Relaxed structures: Rb2NaRhBr6

One point defect at a time was put into Rb2NaRhBr6: Br vacancy; Rb vacancy; F interstitial. The perfect cell has 30 atoms. Its lattice was held, and the atoms relaxed.

Rb2NaRhBr6 (P-3m1), relaxed in PBEsol:
{"group": "P-3m1", "cell": {"a": 7.314, "c": 7.034}, "sites": [["Br", "6i", 0.1598, 0.3195, 0.7049], ["Na", "1a", 0, 0, 0], ["Rb", "2d", "1/3", "2/3", 0.3239], ["Rh", "1b", 0, 0, 0.5]]}

Rb2NaRhBr6 (P-3m1), relaxed in r2SCAN+rVV10:
{"group": "P-3m1", "cell": {"a": 7.311, "c": 6.762}, "sites": [["Br", "6i", 0.1629, 0.3258, 0.2882], ["Na", "1a", 0, 0, 0], ["Rb", "2d", "1/3", "2/3", 0.7028], ["Rh", "1b", 0, 0, 0.5]]}

A neutral Br vacancy in Rb2NaRhBr6 (P-3m1), 30-atom cell, spin-polarized, relaxed in r2SCAN:
29
Lattice="7.4273 0 6.9705 -3.7137 6.4323 6.9705 -3.7137 -6.4323 6.9705" pbc="T T T"
Rh -0.039 0.046 3.487
Br 1.801 -0.897 4.937
Br -0.123 2.133 4.911
Br -1.775 -1.037 4.96
Na -0.011 0.077 6.962
Na 7.331 0.052 7.03
Br -2.011 -5.336 8.99
Rb -3.692 -2.136 9.036
Br -0.08 -2.013 8.971
Br 1.763 0.999 9.03
Br 5.558 0.979 9.022
Br -1.769 1.114 9.002
Br -3.671 4.418 9.024
Rb 3.693 -2.295 9.193
Rb 0.147 4.343 9.263
Rh -0.051 0.009 10.454
Rb 0.074 -4.311 11.655
Rb 3.61 1.968 11.772
Rb -3.589 2.288 11.793
Br 1.69 -1.104 11.905
Br -1.884 -0.985 11.88
Br 0.006 2.04 11.946
Br 3.902 -4.473 11.953
Br 2.123 5.286 11.964
Na -0.041 -0.039 13.995
Br -1.916 1.082 15.806
Br 0.124 -2.122 16.012
Br 1.879 0.957 15.986
Rh 0.026 -0.017 17.365

A neutral Br vacancy in Rb2NaRhBr6 (P-3m1), 30-atom cell, spin-polarized, relaxed in PBEsol:
29
Lattice="7.3143 0 7.0344 -3.6571 6.3344 7.0344 -3.6571 -6.3344 7.0344" pbc="T T T"
Rh -0.033 0.048 3.515
Br 1.776 -0.893 4.949
Br -0.107 2.095 4.94
Br -1.749 -1.02 4.969
Na -0.013 0.056 7.025
Na 7.221 0.063 7.092
Br -1.966 -5.251 9.096
Br -0.077 -1.998 9.086
Br 1.735 0.976 9.129
Br 5.479 0.985 9.129
Br -1.75 1.085 9.102
Br -3.618 4.357 9.116
Rb -3.652 -2.096 9.219
Rb 3.642 -2.254 9.339
Rb 0.143 4.271 9.392
Rh -0.052 0.004 10.55
Rb 0.06 -4.242 11.728
Rb 3.557 1.948 11.813
Rb -3.549 2.251 11.805
Br 3.853 -4.411 12.032
Br 1.666 -1.086 11.99
Br -1.855 -0.969 11.973
Br 0 2.012 12.023
Br 2.103 5.204 12.048
Na -0.038 -0.032 14.118
Br -1.866 1.055 16.019
Br 1.838 0.952 16.147
Br 0.105 -2.083 16.172
Rh 0.021 -0.013 17.52

A neutral Br vacancy in Rb2NaRhBr6 (P-3m1), 30-atom cell, spin-polarized, relaxed in r2SCAN+rVV10:
29
Lattice="7.3112 0 6.762 -3.6556 6.3317 6.762 -3.6556 -6.3317 6.762" pbc="T T T"
Rh -0.031 0.038 3.373
Br -1.786 -1.03 4.826
Br 1.801 -0.916 4.819
Br -0.112 2.143 4.764
Na 7.274 0.013 6.78
Na -0.011 0.089 6.751
Rb -3.621 -2.119 8.612
Br -1.92 -5.266 8.691
Br -0.06 -2.015 8.681
Br 1.771 1.012 8.749
Br 5.462 0.974 8.696
Br -1.774 1.111 8.719
Br -3.609 4.294 8.733
Rb 3.641 -2.23 8.784
Rb 0.129 4.258 8.884
Rh -0.046 0.01 10.151
Rb 0.075 -4.248 11.427
Rb 3.565 1.956 11.536
Br 3.787 -4.326 11.614
Br 1.709 -1.102 11.578
Br -1.885 -1.001 11.552
Br 0.002 2.045 11.629
Rb -3.546 2.237 11.588
Br 1.994 5.215 11.624
Na -0.031 -0.052 13.585
Br -1.919 1.091 15.304
Br 0.13 -2.122 15.549
Br 1.88 0.954 15.518
Rh 0.003 -0.002 16.861

A neutral Rb vacancy in Rb2NaRhBr6 (P-3m1), 30-atom cell, spin-polarized, relaxed in r2SCAN:
{"group": "R3", "cell": {"a": 12.865, "c": 20.912}, "sites": [["Br", "9b", 0.0001, 0.5044, 0.2371], ["Br", "9b", 0.0005, 0.8222, 0.0976], ["Br", "9b", 0.004, 0.8304, 0.4316], ["Br", "9b", 0.007, 0.5124, 0.568], ["Br", "9b", 0.1604, 0.8212, 0.2353], ["Br", "9b", 0.1633, 0.6722, 0.4298], ["Na", "9b", 0.0046, 0.6667, 0.9997], ["Rb", "3a", 0, 0, 0.5641], ["Rb", "3a", 0, 0, 0.8951], ["Rb", "9b", 0.0008, 0.3267, 0.1058], ["Rh", "9b", 0.0004, 0.6632, 0.1667]]}

A neutral Rb vacancy in Rb2NaRhBr6 (P-3m1), 30-atom cell, spin-polarized, relaxed in PBEsol:
{"group": "R3", "cell": {"a": 12.669, "c": 21.103}, "sites": [["Br", "9b", 0.0001, 0.8222, 0.4326], ["Br", "9b", 0.0043, 0.831, 0.7656], ["Br", "9b", 0.0087, 0.5131, 0.9003], ["Br", "9b", 0.1604, 0.8201, 0.5677], ["Br", "9b", 0.164, 0.8305, 0.9021], ["Br", "9b", 0.1641, 0.6727, 0.764], ["Na", "9b", 0.0044, 0.6677, 0.333], ["Rb", "3a", 0, 0, 0.2254], ["Rb", "3a", 0, 0, 0.8941], ["Rb", "9b", 0.0013, 0.3263, 0.4419], ["Rh", "9b", 0.0001, 0.6619, 0.4999]]}

A neutral Rb vacancy in Rb2NaRhBr6 (P-3m1), 30-atom cell, spin-polarized, relaxed in r2SCAN+rVV10:
{"group": "R3", "cell": {"a": 12.663, "c": 20.286}, "sites": [["Br", "9b", 0.0009, 0.8274, 0.0962], ["Br", "9b", 0.0021, 0.832, 0.4316], ["Br", "9b", 0.0037, 0.5055, 0.569], ["Br", "9b", 0.1628, 0.829, 0.5721], ["Br", "9b", 0.1635, 0.8277, 0.2366], ["Br", "9b", 0.1642, 0.67, 0.4289], ["Na", "9b", 0.0069, 0.6675, 0.9999], ["Rb", "3a", 0, 0, 0.5709], ["Rb", "3a", 0, 0, 0.901], ["Rb", "9b", 0.0009, 0.3302, 0.0994], ["Rh", "9b", 0.0004, 0.6661, 0.1671]]}

A neutral F interstitial in Rb2NaRhBr6 (P-3m1), 30-atom cell, spin-polarized, relaxed in r2SCAN:
{"group": "P-1", "cell": {"a": 10.186, "b": 10.186, "c": 10.186, "alpha": 78.32, "beta": 78.32, "gamma": 78.32}, "sites": [["Br", "2i", 0.059, 0.2337, 0.9222], ["Br", "2i", 0.1136, 0.3948, 0.2771], ["Br", "2i", 0.139, 0.9277, 0.7898], ["Br", "2i", 0.2121, 0.9302, 0.106], ["Br", "2i", 0.2514, 0.398, 0.5678], ["Br", "2i", 0.3115, 0.0939, 0.4399], ["Br", "2i", 0.3937, 0.5675, 0.2439], ["Br", "2i", 0.4177, 0.7407, 0.602], ["Br", "2i", 0.4366, 0.2588, 0.1112], ["F", "1b", 0, 0, 0.5], ["Na", "1h", 0.5, 0.5, 0.5], ["Na", "2i", 0.0921, 0.1044, 0.3069], ["Rb", "2i", 0.0447, 0.7433, 0.3939], ["Rb", "2i", 0.2707, 0.59, 0.9468], ["Rb", "2i", 0.412, 0.0861, 0.7584], ["Rh", "1a", 0, 0, 0], ["Rh", "2i", 0.3485, 0.3282, 0.3385]]}

A neutral F interstitial in Rb2NaRhBr6 (P-3m1), 30-atom cell, spin-polarized, relaxed in PBEsol:
{"group": "P-1", "cell": {"a": 10.148, "b": 10.148, "c": 10.148, "alpha": 77.25, "beta": 77.25, "gamma": 77.25}, "sites": [["Br", "2i", 0.0813, 0.9398, 0.7681], ["Br", "2i", 0.1021, 0.212, 0.9261], ["Br", "2i", 0.1123, 0.4372, 0.2611], ["Br", "2i", 0.2108, 0.8621, 0.0745], ["Br", "2i", 0.2438, 0.3932, 0.5668], ["Br", "2i", 0.2799, 0.1149, 0.3989], ["Br", "2i", 0.3969, 0.5816, 0.2566], ["Br", "2i", 0.4317, 0.7491, 0.6039], ["Br", "2i", 0.4411, 0.3113, 0.0942], ["F", "1d", 0.5, 0, 0], ["Na", "1h", 0.5, 0.5, 0.5], ["Na", "2i", 0.3025, 0.0953, 0.1061], ["Rb", "2i", 0.0487, 0.7277, 0.4055], ["Rb", "2i", 0.2454, 0.5941, 0.9207], ["Rb", "2i", 0.3926, 0.038, 0.7483], ["Rh", "1a", 0, 0, 0], ["Rh", "2i", 0.3394, 0.3486, 0.3288]]}

A neutral F interstitial in Rb2NaRhBr6 (P-3m1), 30-atom cell, spin-polarized, relaxed in r2SCAN+rVV10:
{"group": "P-1", "cell": {"a": 9.959, "b": 9.959, "c": 9.959, "alpha": 78.96, "beta": 78.96, "gamma": 78.96}, "sites": [["Br", "2i", 0.0589, 0.2401, 0.9296], ["Br", "2i", 0.1107, 0.397, 0.2732], ["Br", "2i", 0.1443, 0.9342, 0.7855], ["Br", "2i", 0.2174, 0.9282, 0.1074], ["Br", "2i", 0.248, 0.4008, 0.5714], ["Br", "2i", 0.3133, 0.0898, 0.443], ["Br", "2i", 0.3967, 0.5709, 0.2399], ["Br", "2i", 0.4126, 0.7427, 0.5995], ["Br", "2i", 0.4388, 0.2534, 0.1079], ["F", "1b", 0, 0, 0.5], ["Na", "1h", 0.5, 0.5, 0.5], ["Na", "2i", 0.0917, 0.1069, 0.304], ["Rb", "2i", 0.0515, 0.7395, 0.3949], ["Rb", "2i", 0.268, 0.5826, 0.9392], ["Rb", "2i", 0.4197, 0.0992, 0.7687], ["Rh", "1a", 0, 0, 0], ["Rh", "2i", 0.3495, 0.3271, 0.3386]]}
